Relaxed crystal structures

FeMoO4Cl (P4/nmm), relaxed in r2SCAN+U:
{"group": "P4/nmm", "origin": 2, "cell": {"a": 6.711, "c": 5.273}, "sites": [["Mo", "2b", 0.75, 0.25, 0.5], ["Fe", "2c", 0.25, 0.25, 0.2323], ["Cl", "2c", 0.25, 0.25, 0.807], ["O", "8i", 0.25, 0.5366, 0.3048]]}

Fe2MoO6 (C2), relaxed in r2SCAN+U:
{"group": "C2", "cell": {"a": 9.884, "b": 5.368, "c": 5.972, "beta": 86.44}, "sites": [["Mo", "2a", 0, 0.47, 0], ["Fe", "4c", 0.2565, 0.3237, 0.3521], ["O", "4c", 0.1135, 0.2836, 0.1446], ["O", "4c", 0.0899, 0.667, 0.8073], ["O", "4c", 0.2826, 0.6507, 0.394]]}
